Relaxed surfaces of GaV3O8 (Cm)

Miller indices refer to the conventional cell with roughly a = 12.1 Å, b = 3.8 Å, c = 6.5 Å, beta = 106.9°. A slab's termination, or an adsorbate's site, needn't be the most stable one. Unless it was free, the lattice is the bulk crystal's, which may come from another functional.

A (010) slab with H2O added as an adsorbate (4 Ga, 2 H, 33 O and 12 V atoms, net moment 8 μB), relaxed in r2SCAN+U with the first 12 atoms held:
51
Lattice="6.4765 0 0 -3.0243 11.329 0 0 0 20.1442" pbc="T T F"
O 4.596 0.766 5.807
O 1.028 1.492 5.832
O 3.01 2.952 5.808
O -0.712 3.79 5.916
O 4.47 6.233 6.001
O 1.967 5.083 6.099
O 2.888 9.608 6.112
O -0.817 10.59 6.101
Ga 6.3 0.131 6.21
V 2.976 1.108 6.222
V 0.931 3.443 6.204
V 3.909 4.528 6.156
V -1.67 6.749 7.712
V 2.592 9.051 7.734
V -0.767 10.18 7.739
O -0.065 6.376 7.786
O 2.657 7.292 7.761
O -1.656 8.488 7.792
O 3.874 4.867 7.942
Ga 1.705 5.651 7.896
O 0.949 9.428 7.859
O 2.856 0.769 7.99
O 1.124 3.701 8.003
O -2.781 10.919 7.964
O 4.59 6.418 9.646
O 2.842 9.354 9.637
O -0.823 3.728 9.731
O -0.814 10.522 9.709
O 1.953 5.243 9.751
Ga 3.397 11.319 9.783
O 4.679 0.733 9.86
V 3.067 1.089 9.934
O 0.927 1.606 9.852
O 3.071 2.829 9.865
V 0.825 3.363 9.885
V 3.963 4.512 9.911
V -1.746 6.79 11.403
V 2.653 9.092 11.434
O 1.065 3.842 11.514
V -0.84 10.198 11.483
O -2.776 10.741 11.547
O 2.742 0.587 11.644
O 3.974 4.91 11.573
Ga 1.579 5.739 11.571
O 1.025 9.47 11.733
O 2.798 7.184 11.756
O -1.684 8.62 11.846
O -0.147 6.408 11.854
H 2.989 4.857 13.314
O 2.08 5.139 13.524
H 1.584 4.306 13.554

A (010) slab with H2O added as an adsorbate (4 Ga, 2 H, 33 O and 12 V atoms, net moment 8 μB), relaxed in r2SCAN+U with the first 12 atoms held:
51
Lattice="6.4765 0 0 -3.0243 11.329 0 0 0 20.1442" pbc="T T F"
O 4.596 0.766 5.807
O 1.028 1.492 5.832
O 3.01 2.952 5.808
O -0.712 3.79 5.916
O 4.47 6.233 6.001
O 1.967 5.083 6.099
O 2.888 9.608 6.112
O -0.817 10.59 6.101
Ga 6.3 0.131 6.21
V 2.976 1.108 6.222
V 0.931 3.443 6.204
V 3.909 4.528 6.156
V -1.676 6.755 7.714
O 2.645 7.283 7.679
V 2.585 9.03 7.677
O -0.061 6.441 7.761
O -1.706 8.512 7.832
V -0.763 10.194 7.785
O 3.929 4.874 7.935
Ga 1.674 5.664 7.865
O 0.95 9.44 7.866
O 2.862 0.793 7.963
O 1.108 3.732 8.008
O -2.853 10.873 8.025
O 4.61 6.415 9.641
O 1.973 5.317 9.701
O 2.69 9.079 9.679
O -0.859 10.66 9.711
Ga 0.096 0.118 9.823
O 4.76 0.685 9.818
O 3.129 2.856 9.784
O -0.735 3.812 9.829
V 3.147 1.071 9.918
O 0.976 1.721 9.911
V 0.923 3.462 9.935
V 4.019 4.491 9.891
V 2.908 9.008 11.304
V -1.695 6.722 11.418
O 3.947 4.93 11.536
Ga 1.64 5.811 11.499
O -1.696 8.604 11.469
O 2.82 0.687 11.587
O 1.227 3.969 11.568
O -2.788 10.743 11.565
V -0.821 10.28 11.763
O -0.09 6.434 11.902
O 2.841 7.158 11.954
O 1.025 9.429 11.959
H 0.966 9.244 12.908
O -0.796 10.292 13.584
H -1.351 10.97 13.988

A (010) slab with H2O added as an adsorbate (4 Ga, 2 H, 33 O and 12 V atoms, net moment 8 μB), relaxed in r2SCAN+U with the first 12 atoms held:
51
Lattice="6.4765 0 0 -3.0243 11.329 0 0 0 20.1442" pbc="T T F"
O 4.596 0.766 5.807
O 1.028 1.492 5.832
O 3.01 2.952 5.808
O -0.712 3.79 5.916
O 4.47 6.233 6.001
O 1.967 5.083 6.099
O 2.888 9.608 6.112
O -0.817 10.59 6.101
Ga 6.3 0.131 6.21
V 2.976 1.108 6.222
V 0.931 3.443 6.204
V 3.909 4.528 6.156
V -1.676 6.766 7.704
V 2.598 9.067 7.734
O -0.065 6.41 7.763
O 2.666 7.302 7.76
O -1.66 8.503 7.806
V -0.76 10.204 7.755
O 3.916 4.861 7.938
Ga 1.683 5.676 7.86
O 0.955 9.447 7.879
O 2.858 0.783 7.977
O 1.103 3.694 8.007
O -2.782 10.924 7.965
O 4.627 6.404 9.647
O 1.97 5.278 9.678
O 2.84 9.372 9.655
O -0.856 10.605 9.736
O 4.715 0.716 9.845
O 3.068 2.835 9.821
O -0.776 3.747 9.797
Ga 3.455 11.309 9.805
O 0.919 1.636 9.921
V 0.885 3.378 9.907
V 3.994 4.468 9.869
V 3.101 1.056 9.955
Ga 1.596 5.764 11.445
V -1.729 6.705 11.406
V 2.651 9.061 11.433
O 1.183 3.921 11.541
O 3.923 4.925 11.524
O 2.794 0.636 11.631
O -1.639 8.563 11.58
V -0.901 10.193 11.596
O -2.789 10.727 11.613
O 2.793 7.156 11.847
O 1.057 9.467 11.806
O -0.125 6.379 11.887
O -0.698 10.412 13.725
H 2.31 0.045 13.822
H 0.232 10.163 13.834

A (010) slab with NH3 added as an adsorbate (4 Ga, 3 H, 1 N, 32 O and 12 V atoms, net moment 8 μB), relaxed in r2SCAN+U with the first 12 atoms held:
52
Lattice="6.4765 0 0 -3.0243 11.329 0 0 0 20.1442" pbc="T T F"
O 4.596 0.766 5.807
O 1.028 1.492 5.832
O 3.01 2.952 5.808
O -0.712 3.79 5.916
O 4.47 6.233 6.001
O 1.967 5.083 6.099
O 2.888 9.608 6.112
O -0.817 10.59 6.101
Ga 6.3 0.131 6.21
V 2.976 1.108 6.222
V 0.931 3.443 6.204
V 3.909 4.528 6.156
V -1.669 6.746 7.71
V 2.593 9.047 7.73
V -0.766 10.176 7.738
O -0.065 6.373 7.79
O 2.656 7.288 7.763
O -1.659 8.485 7.789
O 3.874 4.87 7.943
Ga 1.707 5.645 7.903
O 0.949 9.423 7.856
O 2.858 0.765 7.991
O 1.125 3.703 8.004
O -2.779 10.917 7.961
O 4.589 6.423 9.646
O 2.842 9.353 9.634
O -0.812 10.506 9.705
O 0.934 1.6 9.843
O -0.816 3.741 9.753
O 1.952 5.244 9.764
Ga 3.395 11.322 9.777
O 4.679 0.733 9.86
V 3.066 1.091 9.927
O 3.081 2.827 9.866
V 0.829 3.361 9.893
V 3.963 4.52 9.92
V -1.747 6.799 11.399
V 2.65 9.096 11.427
O 1.1 3.81 11.518
V -0.842 10.192 11.474
O -2.775 10.738 11.54
O 2.738 0.578 11.641
O 3.962 4.929 11.576
Ga 1.592 5.713 11.599
O 1.023 9.471 11.744
O 2.802 7.2 11.759
O -0.147 6.407 11.855
O -1.676 8.621 11.897
H 2.865 4.832 13.596
N 1.944 5.26 13.596
H 1.266 4.564 13.886
H 1.932 6.052 14.226

A (010) slab with NH3 added as an adsorbate (4 Ga, 3 H, 1 N, 32 O and 12 V atoms, net moment 8 μB), relaxed in r2SCAN+U with the first 12 atoms held:
52
Lattice="6.4765 0 0 -3.0243 11.329 0 0 0 20.1442" pbc="T T F"
O 4.596 0.766 5.807
O 1.028 1.492 5.832
O 3.01 2.952 5.808
O -0.712 3.79 5.916
O 4.47 6.233 6.001
O 1.967 5.083 6.099
O 2.888 9.608 6.112
O -0.817 10.59 6.101
Ga 6.3 0.131 6.21
V 2.976 1.108 6.222
V 0.931 3.443 6.204
V 3.909 4.528 6.156
V -1.677 6.766 7.705
V 2.6 9.067 7.734
O -0.067 6.404 7.771
O 2.668 7.299 7.76
O -1.657 8.501 7.798
V -0.759 10.205 7.757
O 3.915 4.858 7.939
Ga 1.682 5.676 7.86
O 0.958 9.449 7.883
O 2.862 0.783 7.978
O 1.107 3.688 8.007
O -2.783 10.926 7.963
O 2.857 9.363 9.648
O 1.968 5.273 9.678
O 4.62 6.407 9.652
O -0.866 10.605 9.729
O 4.719 0.705 9.843
O 3.075 2.827 9.825
O -0.771 3.75 9.791
Ga -3.007 11.298 9.808
O 0.917 1.635 9.925
V 0.888 3.374 9.907
V 3.996 4.462 9.867
V 3.108 1.045 9.952
Ga 1.586 5.76 11.44
V -1.736 6.701 11.409
V 2.645 9.05 11.422
O 1.181 3.919 11.547
O 3.929 4.916 11.524
O 2.801 0.618 11.631
O -1.657 8.556 11.611
V -0.887 10.184 11.61
O -2.799 10.717 11.618
O 1.043 9.448 11.765
O -0.127 6.383 11.896
O 2.784 7.144 11.86
N -0.797 10.366 13.764
H -0.111 11.09 13.942
H -1.69 10.675 14.13
H -0.512 9.516 14.234

A (010) slab with NH3 added as an adsorbate (4 Ga, 3 H, 1 N, 32 O and 12 V atoms, net moment 8 μB), relaxed in r2SCAN+U with the first 12 atoms held:
52
Lattice="6.4765 0 0 -3.0243 11.329 0 0 0 20.1442" pbc="T T F"
O 4.596 0.766 5.807
O 1.028 1.492 5.832
O 3.01 2.952 5.808
O -0.712 3.79 5.916
O 4.47 6.233 6.001
O 1.967 5.083 6.099
O 2.888 9.608 6.112
O -0.817 10.59 6.101
Ga 6.3 0.131 6.21
V 2.976 1.108 6.222
V 0.931 3.443 6.204
V 3.909 4.528 6.156
V -1.68 6.805 7.675
O 2.687 7.321 7.738
O 0.976 3.385 7.798
O -0.081 6.353 7.784
O -1.607 8.514 7.774
V 2.592 9.104 7.757
O 0.956 9.46 7.84
V -0.745 10.251 7.772
Ga 1.708 5.746 7.858
O 2.896 0.835 7.965
O 3.865 4.76 7.95
O -2.758 10.968 7.964
O 1.818 5.185 9.613
O 4.454 6.471 9.569
O 2.824 9.425 9.605
Ga 6.419 0.165 9.742
O -0.719 10.517 9.748
O 1.118 1.62 9.847
O 4.69 0.851 9.918
V 4.219 4.486 9.901
V 3.018 1.056 9.984
O -0.759 3.815 9.993
O 3.038 3.01 10.344
V 1.176 3.388 10.584
Ga 1.408 6.116 11.183
V 4.591 6.874 11.287
O -0.182 6.952 11.392
V 2.65 9.244 11.425
O 2.694 7.331 11.486
O -2.782 10.847 11.485
V -0.833 10.238 11.562
O 4.196 5.286 11.747
O 1.033 9.536 11.83
O 2.668 0.494 11.909
O 1.22 4.48 11.971
O -1.921 8.666 12.016
H 0.142 1.272 12.139
N 0.353 2.267 12.26
H -0.471 2.772 12.567
H 1.059 2.356 12.982

A (010) slab with NH3 added as an adsorbate (4 Ga, 3 H, 1 N, 32 O and 12 V atoms, net moment 8 μB), relaxed in r2SCAN+U with the first 12 atoms held:
52
Lattice="6.4765 0 0 -3.0243 11.329 0 0 0 20.1442" pbc="T T F"
O 4.596 0.766 5.807
O 1.028 1.492 5.832
O 3.01 2.952 5.808
O -0.712 3.79 5.916
O 4.47 6.233 6.001
O 1.967 5.083 6.099
O 2.888 9.608 6.112
O -0.817 10.59 6.101
Ga 6.3 0.131 6.21
V 2.976 1.108 6.222
V 0.931 3.443 6.204
V 3.909 4.528 6.156
O -0.079 6.363 7.708
V -1.679 6.786 7.709
O 2.725 7.384 7.69
V 2.604 9.173 7.722
Ga 1.711 5.856 7.789
O -1.572 8.488 7.831
V -0.875 10.258 7.776
O 3.89 4.869 7.939
O 1.005 9.559 7.916
O 2.807 0.823 7.999
O 1.063 3.474 7.989
O -2.77 10.827 7.989
O 1.822 5.437 9.581
O 4.6 6.382 9.631
O 3.097 3.022 9.793
V 1.209 3.493 9.824
O -0.795 3.736 9.808
V 4.192 4.423 9.821
O 2.833 9.039 9.767
O -0.675 10.482 9.775
V 2.921 0.955 9.913
O 4.602 0.826 10.114
O 1.085 1.619 10.151
Ga 6.155 0.91 11.042
Ga 1.556 5.874 11.368
V -1.758 6.731 11.428
V 2.738 9.058 11.386
O 1.224 4.046 11.546
O 3.966 4.94 11.481
V -0.712 10.113 11.565
O -1.769 8.585 11.842
O 1.105 9.389 11.77
O 3.578 10.653 11.806
O -0.139 6.472 11.869
O 2.77 7.186 11.87
O 2.63 0.377 11.995
H 4.872 2.649 12.411
H 0.014 3.009 12.359
N 5.801 2.24 12.488
H 5.9 1.842 13.414

A (010) slab with OH added as an adsorbate (4 Ga, 1 H, 33 O and 12 V atoms, net moment 7 μB), relaxed in r2SCAN+U with the first 12 atoms held:
50
Lattice="6.4765 0 0 -3.0243 11.329 0 0 0 20.1442" pbc="T T F"
O 4.596 0.766 5.807
O 1.028 1.492 5.832
O 3.01 2.952 5.808
O -0.712 3.79 5.916
O 4.47 6.233 6.001
O 1.967 5.083 6.099
O 2.888 9.608 6.112
O -0.817 10.59 6.101
Ga 6.3 0.131 6.21
V 2.976 1.108 6.222
V 0.931 3.443 6.204
V 3.909 4.528 6.156
O 2.641 7.292 7.625
O -0.052 6.463 7.728
V -1.664 6.778 7.703
V 2.589 9.024 7.678
O -1.685 8.529 7.816
V -0.753 10.238 7.775
O 2.814 0.835 7.94
O 3.926 4.887 7.944
Ga 1.67 5.673 7.852
O 0.967 9.48 7.898
O 1.081 3.74 8.01
O -2.812 10.876 8.049
O 4.64 6.443 9.627
O 2.769 8.945 9.645
O 4.749 0.84 9.686
O 1.945 5.381 9.68
Ga 0.009 0.237 9.786
O 3.078 2.975 9.796
O -0.766 10.705 9.804
O -0.744 3.841 9.872
V 4.073 4.511 9.879
V 3.122 1.14 10.016
O 1.035 1.725 9.959
V 0.979 3.505 9.957
V 2.723 9.083 11.278
V -1.664 6.767 11.399
O 3.606 10.688 11.429
O 3.864 5.043 11.522
Ga 1.699 5.863 11.473
O -1.669 8.603 11.502
O 2.993 0.83 11.63
O 1.244 4.021 11.576
O 1.111 9.48 11.63
V -0.753 10.174 11.654
O -0.064 6.443 11.852
O 2.826 7.291 11.912
O -0.883 10.484 13.392
H 2.337 0.054 13.686

A (010) slab with O added as an adsorbate (4 Ga, 33 O and 12 V atoms, net moment 6 μB), relaxed in r2SCAN+U with the first 12 atoms held:
49
Lattice="6.4765 0 0 -3.0243 11.329 0 0 0 20.1442" pbc="T T F"
O 4.596 0.766 5.807
O 1.028 1.492 5.832
O 3.01 2.952 5.808
O -0.712 3.79 5.916
O 4.47 6.233 6.001
O 1.967 5.083 6.099
O 2.888 9.608 6.112
O -0.817 10.59 6.101
Ga 6.3 0.131 6.21
V 2.976 1.108 6.222
V 0.931 3.443 6.204
V 3.909 4.528 6.156
V -1.664 6.761 7.707
O 2.639 7.29 7.654
V 2.588 9.031 7.673
O -0.052 6.433 7.752
O -1.694 8.514 7.807
V -0.765 10.202 7.792
O 3.932 4.871 7.939
Ga 1.685 5.661 7.858
O 0.96 9.463 7.905
O 2.848 0.801 7.975
O 1.111 3.717 8.018
O -2.857 10.878 8.008
O 4.607 6.443 9.62
O 4.784 0.696 9.74
O 1.989 5.329 9.686
O 2.771 9.017 9.662
O -0.948 10.684 9.705
Ga 0.166 0.132 9.798
O 3.16 2.858 9.833
V 3.18 1.072 9.906
O -0.726 3.854 9.862
V 4.026 4.524 9.901
O 0.979 1.751 10.013
V 0.93 3.491 9.966
V 2.818 9.111 11.297
V -1.665 6.803 11.388
O 3.916 5.025 11.535
Ga 1.69 5.869 11.475
O -1.691 8.677 11.473
O 3.455 10.708 11.535
O 2.928 0.563 11.569
O 1.248 4.033 11.579
O 1.097 9.359 11.74
O -0.05 6.502 11.811
O 2.869 7.269 11.897
V -0.517 10.123 11.88
O -0.788 10.219 13.421

A (010) slab with O added as an adsorbate (4 Ga, 33 O and 12 V atoms, net moment 6 μB), relaxed in r2SCAN+U with the first 12 atoms held:
49
Lattice="6.4765 0 0 -3.0243 11.329 0 0 0 20.1442" pbc="T T F"
O 4.596 0.766 5.807
O 1.028 1.492 5.832
O 3.01 2.952 5.808
O -0.712 3.79 5.916
O 4.47 6.233 6.001
O 1.967 5.083 6.099
O 2.888 9.608 6.112
O -0.817 10.59 6.101
Ga 6.3 0.131 6.21
V 2.976 1.108 6.222
V 0.931 3.443 6.204
V 3.909 4.528 6.156
V -1.678 6.794 7.656
O 2.666 7.289 7.68
V 2.597 9.049 7.691
O -0.067 6.44 7.765
O -1.671 8.533 7.77
V -0.742 10.235 7.803
O 2.874 0.85 7.936
Ga 1.663 5.682 7.854
O 0.972 9.471 7.903
O 1.095 3.717 8.008
O 3.951 4.901 7.965
O -2.845 10.876 8.022
O 1.977 5.313 9.671
O 4.636 6.575 9.651
O 2.791 9.039 9.677
O -0.884 10.702 9.694
Ga 0.121 0.085 9.842
O 4.777 0.652 9.796
O 3.116 2.886 9.838
O -0.76 3.812 9.833
V 0.915 3.448 9.936
V 3.993 4.451 9.858
V 3.156 1.018 10.022
O 0.966 1.718 9.973
V -1.737 6.773 11.328
V 2.695 9.067 11.339
Ga 1.598 5.817 11.444
O 3.941 5.06 11.513
O 2.906 0.694 11.627
O 1.205 3.986 11.56
O -2.825 10.632 11.566
O -1.758 8.476 11.677
O 1.12 9.465 11.725
O -0.148 6.421 11.779
O 2.732 7.216 11.843
V -0.793 10.187 12.026
O -0.849 10.237 13.588

A (010) slab (4 Ga, 32 O and 12 V atoms, net moment 8 μB), relaxed in r2SCAN+U with the first 12 atoms held:
48
Lattice="6.4765 0 0 -3.0243 11.329 0 0 0 20.1442" pbc="T T F"
O 4.596 0.766 5.807
O 1.028 1.492 5.832
O 3.01 2.952 5.808
O -0.712 3.79 5.916
O 4.47 6.233 6.001
O 1.967 5.083 6.099
O 2.888 9.608 6.112
O -0.817 10.59 6.101
Ga 6.3 0.131 6.21
V 2.976 1.108 6.222
V 0.931 3.443 6.204
V 3.909 4.528 6.156
V -1.676 6.771 7.664
O 2.653 7.276 7.666
V 2.593 9.027 7.682
O -0.069 6.421 7.77
O -1.686 8.518 7.775
V -0.749 10.203 7.776
Ga 1.673 5.655 7.872
O 0.964 9.444 7.892
O 2.855 0.811 7.964
O 1.115 3.717 8.005
O 3.929 4.917 7.951
O -2.86 10.872 8.025
O 1.972 5.312 9.7
O 4.645 6.566 9.694
O 2.787 8.986 9.667
O -0.88 10.609 9.683
Ga 0.036 0.145 9.806
O 4.729 0.689 9.824
O 0.976 1.705 9.914
O 3.14 2.86 9.912
O -0.713 3.87 9.876
V 4.032 4.54 9.875
V 3.112 1.114 9.979
V 0.934 3.466 9.967
V 2.707 9.062 11.32
V -1.72 6.728 11.399
Ga 1.701 5.78 11.508
V -0.733 10.133 11.513
O -2.808 10.629 11.49
O 2.781 0.63 11.612
O 1.246 3.949 11.595
O 3.807 5.183 11.657
O 1.114 9.489 11.698
O -0.119 6.362 11.806
O -1.727 8.482 11.796
O 2.697 7.307 11.897

A (010) slab with O2H added as an adsorbate (4 Ga, 1 H, 34 O and 12 V atoms, net moment 7 μB), relaxed in r2SCAN+U with the first 12 atoms held:
51
Lattice="6.4765 0 0 -3.0243 11.329 0 0 0 20.1442" pbc="T T F"
O 4.596 0.766 5.807
O 1.028 1.492 5.832
O 3.01 2.952 5.808
O -0.712 3.79 5.916
O 4.47 6.233 6.001
O 1.967 5.083 6.099
O 2.888 9.608 6.112
O -0.817 10.59 6.101
Ga 6.3 0.131 6.21
V 2.976 1.108 6.222
V 0.931 3.443 6.204
V 3.909 4.528 6.156
V -1.688 6.79 7.661
V 2.599 9.076 7.742
O -0.083 6.398 7.786
O 2.677 7.298 7.751
O -1.647 8.512 7.754
V -0.754 10.218 7.774
Ga 1.671 5.686 7.858
O 0.957 9.454 7.889
O 2.875 0.799 7.976
O 1.101 3.678 7.998
O 3.931 4.883 7.953
O -2.789 10.924 7.965
O 4.601 6.539 9.647
O 2.866 9.335 9.643
O 1.97 5.255 9.663
O -0.876 10.621 9.726
O 3.071 2.82 9.834
O -0.797 3.744 9.771
Ga -2.946 11.252 9.832
O 4.732 0.653 9.865
O 0.894 1.638 9.935
V 0.862 3.361 9.9
V 3.956 4.423 9.852
V 3.129 1.005 9.953
V -1.798 6.751 11.321
Ga 1.524 5.759 11.416
V 2.637 9.062 11.44
O 1.149 3.924 11.531
O 3.964 4.972 11.494
O 2.796 0.626 11.631
O -2.78 10.659 11.633
O -1.789 8.461 11.663
O 0.975 9.39 11.697
O -0.203 6.39 11.784
O 2.713 7.111 11.814
V -0.799 10.216 11.786
O -0.882 10.261 13.59
O 0.345 10.562 14.237
H 0.009 10.965 15.05

A (010) slab with O2H added as an adsorbate (4 Ga, 1 H, 34 O and 12 V atoms, net moment 7 μB), relaxed in r2SCAN+U with the first 12 atoms held:
51
Lattice="6.4765 0 0 -3.0243 11.329 0 0 0 20.1442" pbc="T T F"
O 4.596 0.766 5.807
O 1.028 1.492 5.832
O 3.01 2.952 5.808
O -0.712 3.79 5.916
O 4.47 6.233 6.001
O 1.967 5.083 6.099
O 2.888 9.608 6.112
O -0.817 10.59 6.101
Ga 6.3 0.131 6.21
V 2.976 1.108 6.222
V 0.931 3.443 6.204
V 3.909 4.528 6.156
O 2.635 7.291 7.632
O -0.053 6.45 7.739
V -1.663 6.773 7.707
V 2.584 9.023 7.681
O -1.682 8.523 7.809
V -0.758 10.231 7.771
O 2.816 0.826 7.947
O 3.923 4.887 7.941
Ga 1.672 5.667 7.854
O 0.962 9.476 7.897
O 1.084 3.733 8.01
O -2.813 10.877 8.04
O 4.625 6.453 9.63
O 2.786 8.966 9.641
O 4.752 0.804 9.699
O 1.953 5.35 9.682
Ga 0.026 0.21 9.787
O 3.098 2.939 9.786
O -0.797 10.707 9.79
O -0.744 3.844 9.869
V 4.031 4.533 9.887
V 3.134 1.144 9.989
O 1.01 1.734 9.958
V 0.937 3.496 9.951
V 2.717 9.081 11.284
V -1.671 6.776 11.407
O 3.612 10.693 11.445
O 3.848 5.037 11.53
Ga 1.69 5.841 11.482
O 2.973 0.825 11.624
O 1.245 3.996 11.572
O -1.678 8.6 11.564
O 1.119 9.49 11.625
V -0.774 10.2 11.644
O -0.071 6.427 11.836
O 2.805 7.282 11.895
H 2.567 0.992 13.343
O -0.891 10.53 13.394
O 2.219 0.404 14.056

A (010) slab with O2H added as an adsorbate (4 Ga, 1 H, 34 O and 12 V atoms, net moment 7 μB), relaxed in r2SCAN+U with the first 12 atoms held:
51
Lattice="6.4765 0 0 -3.0243 11.329 0 0 0 20.1442" pbc="T T F"
O 4.596 0.766 5.807
O 1.028 1.492 5.832
O 3.01 2.952 5.808
O -0.712 3.79 5.916
O 4.47 6.233 6.001
O 1.967 5.083 6.099
O 2.888 9.608 6.112
O -0.817 10.59 6.101
Ga 6.3 0.131 6.21
V 2.976 1.108 6.222
V 0.931 3.443 6.204
V 3.909 4.528 6.156
O 2.636 7.289 7.619
O -0.05 6.447 7.737
V -1.659 6.778 7.7
V 2.58 9.02 7.676
O -1.674 8.523 7.793
V -0.759 10.235 7.771
O 3.929 4.888 7.943
Ga 1.674 5.667 7.853
O 0.961 9.48 7.912
O 2.814 0.823 7.954
O 1.09 3.735 8.014
O -2.81 10.88 8.027
O 4.633 6.471 9.626
O 2.831 8.948 9.611
O 4.763 0.811 9.677
O 1.962 5.366 9.683
Ga 0.051 0.226 9.766
O 3.109 2.952 9.806
O -0.852 10.727 9.821
O -0.733 3.863 9.878
V 4.037 4.544 9.89
V 3.149 1.145 9.996
O 1.016 1.756 9.98
V 0.946 3.513 9.961
V 2.695 9.087 11.246
V -1.658 6.815 11.394
O 3.558 10.705 11.432
O 3.864 5.072 11.53
Ga 1.697 5.868 11.477
O -1.648 8.63 11.53
O 1.098 9.486 11.52
O 3.017 0.816 11.629
O 1.25 4.029 11.582
V -0.832 10.27 11.71
O -0.063 6.456 11.841
O 2.81 7.314 11.897
O -1.467 10.756 13.374
H 0.339 11.28 13.636
O -0.113 10.414 13.681

A (010) slab with O2H added as an adsorbate (4 Ga, 1 H, 34 O and 12 V atoms, net moment 7 μB), relaxed in r2SCAN+U with the first 12 atoms held:
51
Lattice="6.4765 0 0 -3.0243 11.329 0 0 0 20.1442" pbc="T T F"
O 4.596 0.766 5.807
O 1.028 1.492 5.832
O 3.01 2.952 5.808
O -0.712 3.79 5.916
O 4.47 6.233 6.001
O 1.967 5.083 6.099
O 2.888 9.608 6.112
O -0.817 10.59 6.101
Ga 6.3 0.131 6.21
V 2.976 1.108 6.222
V 0.931 3.443 6.204
V 3.909 4.528 6.156
O 2.635 7.295 7.595
O -0.072 6.472 7.72
V -1.682 6.775 7.697
V 2.583 9.02 7.677
O -1.7 8.53 7.837
V -0.758 10.232 7.766
O 2.822 0.826 7.937
O 3.916 4.895 7.949
Ga 1.652 5.681 7.852
O 0.958 9.469 7.878
O 1.084 3.738 8.005
O -2.815 10.875 8.063
O 4.617 6.402 9.637
O 2.732 8.915 9.648
O 4.731 0.909 9.692
O 1.874 5.477 9.677
Ga -0.026 0.297 9.768
O 3.104 3.025 9.808
O -0.667 10.675 9.811
O 1.122 1.678 9.931
O -0.784 3.816 9.854
V 4.193 4.476 9.873
V 3.085 1.098 10.038
V 1.173 3.519 9.965
V 2.72 9.078 11.279
V -1.72 6.748 11.425
O -2.856 10.698 11.373
O 3.929 4.984 11.507
Ga 1.611 5.913 11.455
O -1.714 8.598 11.544
O 1.269 4.059 11.596
V -0.789 10.172 11.65
O 3.006 0.823 11.671
O 1.13 9.48 11.669
O -0.12 6.47 11.903
O 2.808 7.26 11.918
H 2.702 0.902 13.438
O -0.9 10.477 13.405
O 2.352 0.295 14.131

A (010) slab with OH added as an adsorbate (4 Ga, 1 H, 33 O and 12 V atoms, net moment 7 μB), relaxed in r2SCAN+U with the first 12 atoms held:
50
Lattice="6.4765 0 0 -3.0243 11.329 0 0 0 20.1442" pbc="T T F"
O 4.596 0.766 5.807
O 1.028 1.492 5.832
O 3.01 2.952 5.808
O -0.712 3.79 5.916
O 4.47 6.233 6.001
O 1.967 5.083 6.099
O 2.888 9.608 6.112
O -0.817 10.59 6.101
Ga 6.3 0.131 6.21
V 2.976 1.108 6.222
V 0.931 3.443 6.204
V 3.909 4.528 6.156
O 2.596 7.283 7.604
V -1.683 6.747 7.727
V 2.572 9.008 7.671
V -0.774 10.163 7.747
O -0.078 6.385 7.798
O -1.703 8.518 7.775
O 3.944 4.823 7.932
Ga 1.673 5.652 7.874
O 0.943 9.438 7.876
O 2.846 0.793 8.003
O 1.145 3.697 8.015
O -2.861 10.892 8.034
O 4.383 6.54 9.534
O 2.777 8.979 9.649
O 2.062 5.234 9.702
O -0.875 10.548 9.688
Ga 0.028 0.162 9.804
O -0.736 3.838 9.756
O 4.705 0.685 9.867
V 3.103 1.14 9.933
O 0.997 1.714 9.948
O 3.205 2.85 9.945
V 0.883 3.499 9.93
V 3.977 4.63 9.922
O 0.178 6.952 10.411
V -1.265 6.858 11.257
V 2.666 9.028 11.298
V -0.751 10.169 11.448
O 1.156 4.091 11.544
O 4.279 5.149 11.514
Ga 1.451 5.991 11.464
O -2.8 10.615 11.461
O 2.744 0.572 11.631
O 1.09 9.535 11.645
O 2.698 7.331 11.842
O -1.547 8.572 11.84
O 0.011 6.305 12.768
H -0.265 5.483 13.188

A (010) slab with OH added as an adsorbate (4 Ga, 1 H, 33 O and 12 V atoms, net moment 7 μB), relaxed in r2SCAN+U with the first 12 atoms held:
50
Lattice="6.4765 0 0 -3.0243 11.329 0 0 0 20.1442" pbc="T T F"
O 4.596 0.766 5.807
O 1.028 1.492 5.832
O 3.01 2.952 5.808
O -0.712 3.79 5.916
O 4.47 6.233 6.001
O 1.967 5.083 6.099
O 2.888 9.608 6.112
O -0.817 10.59 6.101
Ga 6.3 0.131 6.21
V 2.976 1.108 6.222
V 0.931 3.443 6.204
V 3.909 4.528 6.156
O 2.62 7.289 7.625
V -1.68 6.77 7.683
V 2.578 9.028 7.682
O -0.076 6.403 7.784
O -1.691 8.524 7.785
V -0.761 10.205 7.772
O 3.962 4.857 7.933
Ga 1.676 5.665 7.87
O 0.95 9.463 7.891
O 2.866 0.809 7.978
O 1.136 3.711 8.009
O -2.859 10.877 8.027
O 4.431 6.546 9.558
O 2.076 5.251 9.689
O 2.745 8.992 9.676
O -0.915 10.672 9.708
Ga 0.105 0.095 9.836
O -0.708 3.882 9.797
O 4.765 0.652 9.86
O 3.207 2.874 9.886
V 0.914 3.476 9.927
V 3.99 4.589 9.917
V 3.164 1.113 9.958
O 0.958 1.731 9.952
O 0.274 7.058 10.401
V -1.192 6.851 11.13
V 2.604 9.009 11.333
Ga 1.502 5.925 11.441
O 1.244 4.038 11.547
O 4.244 5.193 11.5
O -2.794 10.546 11.548
O 2.795 0.695 11.605
V -0.766 10.217 11.58
O -1.568 8.405 11.696
O 1.058 9.572 11.708
O 2.563 7.354 11.934
O -0.084 6.128 12.617
H -0.417 5.287 12.951
